Relaxed structures from a DFT study of interstitial H near the interface of SiO2 on Si(111)

They can include metastable forms and reference structures, such as a clean host or a free molecule. Learned potentials proposed many of the starting structures, and made any amorphous part.

A periodic cell (H7O85Si182, net moment 1 μB), relaxed in r2SCAN:
274
Lattice="11.5491 0 0 0 13.3358 0 -0.2515 0.7446 30.4363" pbc="T T T"
Si 7.605 0.191 0.637
Si 9.533 3.612 0.552
Si 9.583 10.251 0.649
Si 11.433 0.276 0.684
Si 1.952 3.44 0.727
Si 0.024 6.867 0.696
Si 3.746 6.922 0.724
Si 1.851 10.266 0.697
Si 5.605 10.324 0.676
Si 3.776 0.378 0.768
Si 5.668 3.589 0.806
Si 7.611 6.84 0.831
Si 7.587 9.156 1.327
Si 7.639 2.45 1.386
Si 11.453 2.5 1.429
Si 11.488 9.103 1.426
Si 1.843 12.51 1.424
Si 1.891 5.703 1.474
Si 9.602 5.792 1.471
Si 3.749 9.144 1.502
Si 5.668 12.512 1.494
Si 9.536 12.462 1.466
Si 5.652 5.808 1.566
Si 3.815 2.489 1.742
Si 7.614 9.147 3.732
Si 7.643 2.459 3.778
Si 11.471 2.493 3.808
Si 1.875 5.758 3.837
Si 9.579 5.788 3.826
Si 3.773 9.14 3.848
Si 11.477 9.089 3.774
Si 1.848 12.489 3.803
Si 5.687 12.489 3.848
Si 9.54 12.47 3.822
Si 5.682 5.812 3.898
Si 3.791 2.477 4.033
Si 11.472 11.314 4.513
Si 1.818 1.358 4.65
Si 9.561 1.361 4.601
Si 7.635 4.686 4.59
Si 11.487 4.693 4.643
Si 1.853 7.997 4.593
Si 9.529 8.026 4.575
Si 5.711 8.052 4.618
Si 3.758 11.371 4.62
Si 7.615 11.35 4.589
Si 5.741 1.354 4.67
Si 3.781 4.709 4.721
Si 11.455 10.958 6.811
Si 5.731 1.347 7.015
Si 1.894 1.44 7.005
Si 9.51 1.438 6.964
Si 3.812 4.729 7.048
Si 7.613 4.711 6.951
Si 11.487 4.707 6.992
Si 1.876 7.981 6.95
Si 9.524 7.993 6.953
Si 5.715 8.074 6.976
Si 3.761 11.382 6.98
Si 7.63 11.367 6.951
H 11.483 12.481 7.356
Si 1.882 10.178 7.749
Si 7.652 0.237 7.777
Si 3.78 0.259 7.792
Si 1.874 3.642 7.794
Si 5.729 3.575 7.766
Si 9.534 3.639 7.758
Si 3.813 6.941 7.776
Si 7.6 6.913 7.765
Si 11.477 6.93 7.754
Si 9.494 10.186 7.77
Si 5.701 10.288 7.766
Si 11.474 0.66 7.934
Si 7.637 0.253 10.128
Si 1.862 3.608 10.142
Si 5.738 3.603 10.111
Si 9.554 3.616 10.109
Si -0.055 6.936 10.116
Si 3.791 6.943 10.123
Si 7.627 6.94 10.135
Si 1.828 10.249 10.105
Si 5.71 10.281 10.126
Si 9.563 10.268 10.136
Si 3.786 0.275 10.157
Si 11.459 0.295 10.228
Si -0.084 2.527 10.933
Si 3.808 2.525 10.898
Si 7.653 2.476 10.896
Si 1.873 5.829 10.921
Si 5.699 5.815 10.917
Si 9.567 5.839 10.891
Si -0.083 9.141 10.948
Si 3.772 9.168 10.882
Si 7.635 9.17 10.919
Si 1.849 12.466 10.885
Si 5.714 12.492 10.94
Si 9.528 12.483 10.966
Si 7.673 2.471 13.244
Si 3.825 2.551 13.245
Si 9.592 5.844 13.239
Si 3.771 9.166 13.224
Si 1.839 12.453 13.235
Si -0.071 2.517 13.27
Si 1.889 5.83 13.285
Si 5.698 5.804 13.278
Si -0.091 9.141 13.328
Si 7.646 9.178 13.284
Si 5.715 12.496 13.308
Si 9.513 12.495 13.344
Si 1.894 1.381 13.856
Si 7.675 4.705 13.944
Si 5.725 1.412 14.029
Si 5.702 8.054 13.957
Si 3.775 11.369 14.037
Si 9.581 1.398 14.13
Si -0.044 4.73 14.052
Si 1.875 8.047 14.063
Si 9.517 8.023 14.136
Si -0.11 11.38 14.077
Si 3.778 4.737 14.194
Si 7.597 11.364 14.201
Si 1.936 1.355 16.141
Si 7.705 4.669 16.258
Si 5.698 8.052 16.275
Si 5.723 1.422 16.372
Si -0.01 4.734 16.397
Si 1.89 8.05 16.419
Si 3.747 11.356 16.386
Si 11.383 11.372 16.437
Si 9.611 1.418 16.525
Si 9.482 7.956 16.532
Si 3.782 4.741 16.644
Si 7.556 11.342 16.629
Si 3.807 13.596 17.047
Si 1.774 10.287 17.113
Si 0.073 13.631 17.079
Si 1.821 3.463 17.167
Si 5.813 3.65 17.165
Si 7.455 6.801 17.166
Si -0.033 6.95 17.188
Si 7.612 13.656 17.187
Si 9.626 3.691 17.254
Si 3.858 7.059 17.32
Si 5.562 10.165 17.291
Si 9.499 10.169 17.319
H 3.766 13.63 18.528
O 0.543 0.462 18.663
O 1.53 3.005 18.745
O 6.922 6.48 18.721
O 1.655 10.325 18.746
O 7.419 0.55 18.812
O 6.166 3.877 18.772
O 9.741 3.92 18.896
O 4.137 7.449 18.925
O 5.246 9.858 18.905
O 9.57 9.935 18.966
Si 0.168 6.847 19.516
Si 1.196 1.644 19.563
Si 6.573 5.18 19.657
H 1.206 5.859 19.892
Si 4.54 8.733 19.869
O 10.25 6.301 20.05
O 0.601 8.306 20.138
O 7.987 11.673 20.057
Si 9.532 4.843 20.225
Si 1.619 9.58 20.172
Si 8.031 13.28 20.163
O 2.536 1.098 20.281
Si 8.911 10.386 20.374
O 9.54 13.801 20.358
O 7.938 4.917 20.483
O 3.145 9.201 20.544
O 0.124 1.931 20.731
O 5.311 5.382 20.663
O 5.538 8.49 21.143
O 7.995 9.25 21.062
O 1.123 10.669 21.248
Si 10.637 0.916 21.448
O 10.053 10.755 21.434
O 7.198 13.759 21.426
O 4.773 1.398 21.544
O 10.163 4.191 21.541
Si 3.175 1.471 21.709
Si -0.118 11.317 22.033
O -0.142 12.929 21.955
O 2.724 2.968 22.148
Si 6.713 9.174 22.051
Si 5.187 5.524 22.271
Si 6.032 0.88 22.4
O 1.369 6.793 22.584
O 6.303 10.649 22.583
O 10.01 1.804 22.657
O 6.634 6.116 22.667
O 3.931 6.452 22.738
Si 10.442 3.364 22.886
O 2.659 13.78 22.86
H 0.586 7.202 22.958
O 5.118 4.117 23.066
O 0.434 3.429 23.277
O 5.563 13 23.327
O 6.62 2.024 23.36
Si 2.002 3.394 23.542
O 7.091 8.427 23.461
Si 2.551 6.346 23.603
O -0.012 10.864 23.566
Si 6.035 11.573 23.879
Si 7.011 6.907 24.009
Si 5.996 3.283 24.131
O 9.697 4.04 24.135
O 2.466 4.816 24.089
Si 2.278 0.71 24.421
O 8.41 6.348 24.636
O 2.365 2.299 24.675
O 0.753 13.613 24.68
O 7.218 4.076 24.796
O 4.82 11.04 24.794
O 7.338 11.743 24.84
O 2.296 10.875 24.939
H 9.863 13.074 24.861
O 5.775 6.617 25.042
O 2.381 7.177 24.992
Si 0.712 10.592 24.972
Si 8.635 4.782 25.066
O 5.031 2.839 25.348
O 0.564 9.03 25.298
O 3.308 13.241 25.37
Si 3.546 11.653 25.58
Si 11.105 13.068 25.628
Si 1.466 7.943 26.081
O 0.021 11.563 26.065
Si 7.544 11.964 26.435
O 9.074 4.663 26.618
Si 5.713 6.262 26.628
O 7.526 13.531 26.826
Si 5.085 3.24 26.914
O 0.339 7.115 26.927
O 8.946 11.277 26.875
O 10.921 13.986 26.934
O 5.787 4.699 27.023
O 7.017 7.033 27.147
O 2.459 8.597 27.184
O 6.369 11.239 27.245
O 3.761 11.422 27.17
O 4.34 6.788 27.263
O 3.624 3.299 27.575
O 5.913 2.114 27.713
O 8.48 2.41 27.797
O 10.927 3.165 27.802
O 10.636 9.357 27.803
Si 7.303 1.34 27.946
O 1.551 1.759 27.908
Si 9.409 3.715 27.888
Si -0.049 1.665 28.034
Si 3.749 8.077 28.016
O 4.894 9.21 28.028
Si 5.023 10.818 27.991
O 9.458 7.038 28.057
Si 10.904 7.76 28.05
Si 9.314 10.263 28.079
Si 7.963 7.618 28.28
O 8.071 9.23 28.252
Si 2.681 2.616 28.681
O 9.204 4.436 29.328
O 9.465 11.118 29.438
O 7.316 14.052 29.434
O 11.07 1.079 29.477
O 0.016 7.541 29.501
O 3.359 7.676 29.519
O 5.079 11.35 29.506
O 3.507 1.559 29.603
O 1.981 3.796 29.569
H 1.632 10.984 29.64
O 7.278 7.199 29.665
H 5.255 4.353 29.761

A periodic cell (H7O85Si182, charge +1), relaxed in HSE06:
274
Lattice="11.5491 0 0 0 13.3358 0 -0.2515 0.7446 30.4363" pbc="T T T"
Si 9.541 3.623 0.546
Si 7.603 0.207 0.637
Si 11.441 0.285 0.686
Si 1.958 3.456 0.736
Si 0.026 6.894 0.716
Si 3.753 6.934 0.726
Si 1.852 10.279 0.717
Si 5.601 10.334 0.681
Si 9.584 10.259 0.659
Si 3.78 0.394 0.777
Si 5.667 3.609 0.808
Si 7.617 6.855 0.844
Si 7.587 9.17 1.341
Si 7.637 2.47 1.371
Si 11.459 2.511 1.428
Si 1.85 12.523 1.427
Si 1.895 5.721 1.474
Si 9.608 5.804 1.477
Si 11.49 9.131 1.462
Si 3.749 9.153 1.513
Si 5.67 12.523 1.495
Si 9.537 12.474 1.452
Si 5.657 5.822 1.574
Si 3.822 2.504 1.746
Si 7.615 9.158 3.74
Si 7.625 2.486 3.753
Si 11.47 2.504 3.801
Si 1.874 5.776 3.837
Si 9.583 5.803 3.83
Si 11.476 9.12 3.806
Si 1.854 12.496 3.796
Si 5.69 12.499 3.847
Si 9.54 12.478 3.804
Si 5.683 5.826 3.904
Si 3.775 9.151 3.855
Si 3.8 2.494 4.033
Si 9.536 1.38 4.548
Si 11.475 11.354 4.545
Si 1.827 1.367 4.629
Si 7.638 4.701 4.59
Si 11.489 4.702 4.637
Si 1.851 8.015 4.602
Si 9.531 8.043 4.585
Si 5.712 8.061 4.625
Si 3.763 11.381 4.622
Si 7.618 11.362 4.588
Si 5.744 1.364 4.667
Si 3.777 4.724 4.721
Si 9.497 1.409 6.9
Si 11.476 11.303 6.894
Si 7.628 11.36 6.95
Si 1.901 1.399 6.993
Si 5.74 1.369 7.012
Si 3.788 4.72 7.047
Si 7.64 4.713 6.95
Si 11.488 4.715 6.983
Si 1.858 8.025 6.956
Si 9.547 8.043 6.959
Si 5.716 8.054 6.979
Si 3.779 11.374 6.98
Si 11.464 0.25 7.409
Si 9.558 3.609 7.747
Si 1.853 10.248 7.744
Si 7.647 0.229 7.773
Si 3.802 0.251 7.79
Si 1.848 3.614 7.795
Si 5.73 3.599 7.766
Si 3.787 6.948 7.777
Si 7.628 6.932 7.77
Si 11.478 6.941 7.758
Si 5.707 10.27 7.772
Si 9.544 10.265 7.765
H 11.158 13.417 8.965
Si 7.64 0.253 10.128
Si 1.873 3.601 10.139
Si 5.738 3.604 10.108
Si 9.539 3.604 10.097
Si -0.057 6.932 10.116
Si 3.788 6.935 10.121
Si 7.628 6.935 10.135
Si 1.826 10.227 10.099
Si 5.71 10.271 10.128
Si 9.566 10.261 10.136
Si 3.8 0.277 10.156
Si 11.46 13.584 10.52
Si 3.814 2.52 10.904
Si 7.645 2.469 10.901
Si -0.086 2.551 10.927
Si 1.868 5.824 10.92
Si 5.697 5.812 10.918
Si 9.567 5.83 10.889
Si 3.772 9.158 10.883
Si 7.635 9.164 10.924
Si 1.901 12.424 10.923
Si 5.719 12.48 10.944
Si -0.086 9.133 10.958
Si 9.472 12.44 11.051
Si 3.825 2.545 13.248
Si 7.664 2.463 13.247
Si 9.584 5.831 13.236
Si 3.763 9.153 13.223
Si -0.079 2.495 13.27
Si 1.882 5.816 13.28
Si 5.69 5.796 13.276
Si -0.098 9.127 13.334
Si 7.641 9.165 13.287
Si 1.84 12.438 13.27
Si 5.71 12.488 13.312
Si 9.484 12.472 13.409
Si 1.895 1.374 13.852
Si 7.665 4.697 13.941
Si 5.72 1.402 14.036
Si -0.052 4.716 14.044
Si 5.695 8.043 13.954
Si 3.779 11.351 14.046
Si 9.567 1.389 14.139
Si 1.87 8.033 14.061
Si 9.511 8.009 14.14
Si 11.431 11.361 14.092
Si 3.772 4.73 14.194
Si 7.569 11.339 14.228
Si 1.932 1.348 16.134
Si 7.694 4.659 16.252
Si 5.691 8.045 16.27
Si 5.716 1.414 16.377
Si -0.017 4.72 16.387
Si 1.881 8.037 16.412
Si 3.74 11.345 16.388
Si 11.374 11.361 16.447
Si 9.604 1.411 16.525
Si 9.476 7.943 16.533
Si 3.773 4.737 16.636
Si 7.54 11.329 16.639
Si 3.799 13.586 17.037
Si 1.767 10.272 17.107
Si 0.07 13.625 17.07
Si 1.816 3.454 17.16
Si 5.801 3.646 17.162
Si 9.616 3.684 17.245
Si 7.446 6.789 17.158
Si -0.039 6.932 17.183
Si 7.607 13.645 17.186
Si 3.852 7.055 17.315
Si 5.552 10.153 17.293
Si 9.486 10.159 17.321
H 3.744 13.625 18.515
O 0.552 0.462 18.642
O 1.528 2.996 18.731
O 6.911 6.468 18.704
O 1.66 10.3 18.734
O 7.426 0.536 18.805
O 6.143 3.882 18.764
O 9.729 3.919 18.877
O 4.133 7.448 18.913
O 5.237 9.847 18.898
O 9.547 9.938 18.961
Si 0.172 6.827 19.516
Si 1.202 1.635 19.554
Si 6.563 5.178 19.654
H 1.215 5.844 19.882
Si 4.537 8.725 19.868
O 10.259 6.277 20.044
O 0.605 8.289 20.116
O 7.989 11.677 20.072
Si 9.525 4.829 20.215
Si 1.618 9.563 20.163
Si 8.031 13.282 20.167
O 2.546 1.098 20.264
Si 8.903 10.383 20.378
O 9.539 13.801 20.351
O 7.933 4.915 20.461
O 3.142 9.189 20.535
O 0.129 1.907 20.72
O 5.313 5.379 20.67
O 5.536 8.49 21.138
O 7.983 9.249 21.053
O 1.116 10.654 21.228
Si 10.64 0.899 21.442
O 10.054 10.727 21.431
O 7.197 13.783 21.415
O 4.769 1.384 21.543
O 10.139 4.161 21.526
Si 3.173 1.463 21.7
O -0.153 12.904 21.941
Si -0.119 11.295 22.025
O 2.722 2.958 22.135
Si 6.713 9.161 22.054
Si 5.189 5.513 22.28
Si 6.027 0.872 22.399
O 1.382 6.808 22.589
O 6.301 10.623 22.607
O 10.022 1.786 22.652
O 6.635 6.099 22.674
O 3.937 6.439 22.755
O 2.648 13.774 22.844
Si 10.438 3.348 22.874
H 0.6 7.208 22.968
O 5.125 4.105 23.066
O 0.43 3.434 23.245
O 5.572 12.977 23.306
O 6.6 2.004 23.378
O 7.113 8.404 23.447
Si 1.993 3.386 23.523
Si 2.551 6.337 23.608
O 0.003 10.84 23.554
Si 6.033 11.562 23.889
Si 7.028 6.893 24.008
Si 5.994 3.275 24.139
O 9.697 4.018 24.125
O 2.454 4.804 24.073
Si 2.269 0.702 24.404
O 8.422 6.326 24.63
O 2.347 2.29 24.655
O 0.751 13.596 24.672
O 7.224 4.059 24.797
O 4.815 11.044 24.805
O 7.327 11.745 24.858
H 9.857 13.094 24.883
O 2.368 7.148 25.007
Si 0.714 10.579 24.966
O 2.294 10.872 24.952
Si 8.643 4.761 25.061
O 5.8 6.627 25.052
O 0.574 9.018 25.298
O 5.025 2.855 25.359
O 3.303 13.241 25.352
Si 3.54 11.659 25.581
Si 11.111 13.06 25.63
O 0.008 11.548 26.048
Si 1.465 7.932 26.088
Si 7.534 11.974 26.448
O 9.087 4.645 26.611
Si 5.728 6.273 26.634
O 7.518 13.54 26.837
Si 5.091 3.257 26.92
O 8.933 11.293 26.898
O 10.964 13.967 26.947
O 5.793 4.713 27.028
O 0.338 7.124 26.952
O 7.03 7.033 27.167
O 2.46 8.583 27.189
O 3.757 11.447 27.175
O 4.359 6.802 27.27
O 6.361 11.258 27.266
O 3.638 3.322 27.596
O 5.922 2.135 27.716
O 8.489 2.408 27.815
O 10.936 3.152 27.8
O 10.628 9.367 27.796
Si 7.302 1.351 27.95
O 1.57 1.777 27.926
Si 9.422 3.707 27.885
Si -0.027 1.661 28.036
Si 3.754 8.084 28.016
O 4.88 9.23 28.028
Si 5.011 10.835 27.996
O 9.464 7.048 28.085
Si 10.903 7.779 28.064
Si 9.309 10.268 28.084
Si 7.971 7.627 28.293
O 8.071 9.236 28.259
Si 2.693 2.638 28.694
O 9.229 4.429 29.329
O 7.304 0.735 29.442
O 11.097 1.085 29.485
O 0.004 7.597 29.525
O 3.38 7.687 29.527
O 9.473 11.1 29.456
O 5.066 11.349 29.518
O 3.513 1.582 29.622
O 1.993 3.815 29.585
O 7.291 7.22 29.684
H 1.622 10.989 29.663
H 5.242 4.38 29.768

A periodic cell (H7O85Si182, net moment 1 μB), relaxed in HSE06:
274
Lattice="11.5491 0 0 0 13.3358 0 -0.2515 0.7446 30.4363" pbc="T T T"
Si 9.542 3.624 0.546
Si 7.601 0.209 0.635
Si 11.44 0.286 0.687
Si 1.957 3.457 0.727
Si 0.026 6.893 0.712
Si 3.753 6.938 0.73
Si 1.853 10.281 0.714
Si 5.601 10.333 0.687
Si 9.582 10.261 0.659
Si 3.778 0.397 0.772
Si 5.672 3.621 0.781
Si 7.618 6.86 0.847
Si 7.587 9.173 1.349
Si 7.631 2.476 1.358
Si 11.459 2.514 1.428
Si 1.85 12.525 1.428
Si 1.895 5.722 1.474
Si 9.608 5.805 1.479
Si 11.49 9.127 1.452
Si 3.747 9.156 1.519
Si 5.668 12.526 1.495
Si 9.534 12.476 1.454
Si 5.658 5.825 1.576
Si 3.833 2.515 1.722
Si 7.622 2.487 3.738
Si 7.615 9.162 3.747
Si 11.47 2.502 3.801
Si 1.873 5.777 3.839
Si 9.582 5.802 3.833
Si 11.474 9.119 3.794
Si 1.849 12.5 3.797
Si 5.688 12.501 3.848
Si 9.541 12.482 3.807
Si 5.683 5.828 3.907
Si 3.772 9.154 3.862
Si 3.808 2.503 4.005
Si 9.528 1.387 4.545
Si 11.473 11.347 4.544
Si 1.843 1.379 4.609
Si 7.636 4.698 4.589
Si 11.488 4.7 4.637
Si 1.847 8.017 4.603
Si 9.532 8.042 4.584
Si 5.711 8.064 4.628
Si 3.759 11.386 4.623
Si 7.618 11.368 4.591
Si 5.743 1.37 4.66
Si 3.777 4.724 4.719
Si 9.5 1.404 6.885
Si 11.473 11.317 6.882
Si 1.886 1.392 6.952
Si 5.731 1.365 7.01
Si 3.781 4.716 7.048
Si 7.641 4.708 6.953
Si 11.487 4.71 6.986
Si 1.854 8.033 6.96
Si 9.546 8.046 6.96
Si 5.714 8.056 6.984
Si 3.773 11.38 6.984
Si 7.629 11.365 6.955
Si 11.456 0.252 7.363
Si 9.558 3.598 7.746
Si 1.841 10.257 7.745
Si 7.647 0.238 7.769
Si 3.784 0.261 7.785
Si 1.844 3.596 7.789
Si 5.727 3.597 7.763
Si 3.782 6.947 7.775
Si 7.628 6.93 7.767
Si 11.477 6.939 7.756
Si 5.704 10.275 7.771
Si 9.55 10.269 7.762
H 11.357 13.53 8.968
Si 7.642 0.248 10.125
Si 1.862 3.592 10.137
Si 5.738 3.598 10.108
Si 9.552 3.596 10.098
Si -0.057 6.933 10.117
Si 3.786 6.937 10.123
Si 7.631 6.934 10.136
Si 1.828 10.242 10.103
Si 5.711 10.274 10.13
Si 9.565 10.268 10.133
Si 3.787 0.27 10.155
Si -0.088 13.581 10.615
Si 3.809 2.516 10.898
Si 7.65 2.466 10.895
Si 1.868 5.818 10.915
Si 5.698 5.81 10.913
Si 9.569 5.824 10.886
Si 3.77 9.162 10.883
Si 7.639 9.165 10.921
Si 5.716 12.486 10.942
Si -0.085 2.539 10.955
Si -0.084 9.139 10.952
Si 1.894 12.43 10.954
Si 9.48 12.447 11.047
Si 3.824 2.541 13.245
Si 7.67 2.461 13.242
Si 9.59 5.831 13.236
Si 3.769 9.159 13.226
Si -0.075 2.51 13.281
Si 1.884 5.819 13.279
Si 5.693 5.795 13.273
Si -0.094 9.131 13.331
Si 7.642 9.167 13.286
Si 1.858 12.431 13.284
Si 5.714 12.485 13.313
Si 9.485 12.471 13.396
Si 1.893 1.371 13.851
Si 7.67 4.696 13.935
Si 5.724 1.402 14.029
Si 5.698 8.042 13.952
Si 9.575 1.387 14.129
Si -0.045 4.725 14.06
Si 1.873 8.036 14.056
Si 9.515 8.011 14.134
Si 3.791 11.349 14.068
Si -0.114 11.366 14.086
Si 3.774 4.728 14.187
Si 7.575 11.339 14.231
Si 1.938 1.352 16.133
Si 7.699 4.661 16.247
Si 5.694 8.048 16.27
Si 5.722 1.415 16.37
Si -0.012 4.731 16.398
Si 1.886 8.04 16.409
Si 3.753 11.344 16.405
Si 11.379 11.361 16.441
Si 9.608 1.412 16.516
Si 9.478 7.949 16.528
Si 3.777 4.738 16.63
Si 7.541 11.328 16.638
Si 3.806 13.591 17.041
Si 1.773 10.275 17.109
Si 0.074 13.627 17.066
Si 1.82 3.457 17.162
Si 5.806 3.646 17.156
Si 9.62 3.685 17.241
Si 7.45 6.792 17.154
Si -0.037 6.944 17.187
Si 7.612 13.645 17.181
Si 3.856 7.055 17.312
Si 5.561 10.153 17.304
Si 9.49 10.163 17.318
H 3.76 13.638 18.519
O 0.547 0.465 18.645
O 1.535 2.998 18.738
O 6.918 6.469 18.705
O 1.656 10.293 18.739
O 7.43 0.534 18.804
O 6.145 3.882 18.762
O 9.727 3.915 18.879
O 4.134 7.445 18.916
O 5.251 9.841 18.912
O 9.549 9.94 18.962
Si 0.17 6.831 19.514
Si 1.202 1.636 19.551
Si 6.566 5.178 19.648
H 1.212 5.846 19.882
Si 4.539 8.719 19.87
O 10.259 6.276 20.048
O 0.606 8.287 20.135
O 7.992 11.678 20.085
Si 9.524 4.828 20.212
Si 1.62 9.559 20.166
Si 8.033 13.283 20.164
O 2.543 1.094 20.269
Si 8.906 10.381 20.377
O 9.54 13.804 20.357
O 7.932 4.916 20.464
O 3.145 9.186 20.54
O 0.134 1.908 20.725
O 5.316 5.381 20.667
O 5.535 8.482 21.147
O 7.985 9.249 21.057
O 1.123 10.652 21.234
Si 10.645 0.899 21.442
O 10.058 10.721 21.433
O 7.196 13.787 21.412
O 4.766 1.385 21.547
O 10.136 4.158 21.526
Si 3.171 1.461 21.701
O -0.152 12.902 21.942
Si -0.116 11.293 22.024
O 2.721 2.955 22.14
Si 6.713 9.158 22.054
Si 5.192 5.513 22.275
Si 6.028 0.872 22.397
O 1.382 6.793 22.591
O 6.3 10.621 22.608
O 10.031 1.784 22.657
O 6.635 6.099 22.676
O 3.938 6.436 22.755
O 2.648 13.773 22.848
Si 10.439 3.349 22.873
H 0.602 7.203 22.964
O 5.127 4.103 23.06
O 0.43 3.446 23.249
O 5.574 12.976 23.304
O 6.602 2.003 23.377
Si 1.992 3.386 23.527
O 7.114 8.405 23.45
Si 2.554 6.332 23.61
O 0.004 10.842 23.556
Si 6.034 11.562 23.887
Si 7.026 6.893 24.01
Si 5.994 3.274 24.135
O 9.694 4.017 24.124
O 2.463 4.801 24.08
Si 2.267 0.701 24.407
O 8.421 6.326 24.63
O 2.34 2.289 24.659
O 0.751 13.591 24.674
O 7.222 4.06 24.795
O 4.816 11.046 24.804
O 7.329 11.745 24.855
H 9.859 13.084 24.877
O 2.37 7.147 25.005
Si 0.717 10.58 24.966
O 2.296 10.874 24.952
Si 8.641 4.761 25.06
O 5.797 6.627 25.052
O 0.578 9.018 25.293
O 5.021 2.853 25.351
O 3.304 13.242 25.354
Si 3.542 11.659 25.584
Si 11.109 13.056 25.631
Si 1.465 7.931 26.087
O 0.011 11.545 26.05
Si 7.536 11.976 26.446
O 9.085 4.646 26.609
Si 5.724 6.269 26.634
O 7.522 13.543 26.83
Si 5.084 3.251 26.914
O 0.335 7.123 26.944
O 8.935 11.293 26.892
O 10.956 13.965 26.944
O 5.786 4.707 27.02
O 7.027 7.022 27.169
O 2.46 8.581 27.187
O 3.758 11.447 27.175
O 4.355 6.798 27.269
O 6.36 11.264 27.263
O 3.63 3.315 27.585
O 5.916 2.127 27.705
O 8.48 2.413 27.812
O 10.93 3.148 27.79
O 10.626 9.365 27.794
Si 7.299 1.35 27.948
O 1.563 1.774 27.913
Si 9.419 3.708 27.885
Si -0.033 1.659 28.035
Si 3.756 8.084 28.016
O 4.885 9.228 28.008
Si 5.014 10.833 27.997
O 9.461 7.048 28.074
Si 10.901 7.776 28.061
Si 9.307 10.266 28.08
O 8.066 9.234 28.238
Si 7.969 7.626 28.291
Si 2.685 2.634 28.688
O 9.232 4.435 29.324
O 7.3 0.731 29.436
O 11.094 1.085 29.482
O 0.004 7.584 29.517
O 3.385 7.697 29.526
O 9.463 11.097 29.451
O 5.068 11.338 29.518
O 3.506 1.575 29.609
O 1.983 3.812 29.571
H 5.254 4.412 29.739
O 7.292 7.228 29.683
H 1.631 10.987 29.659
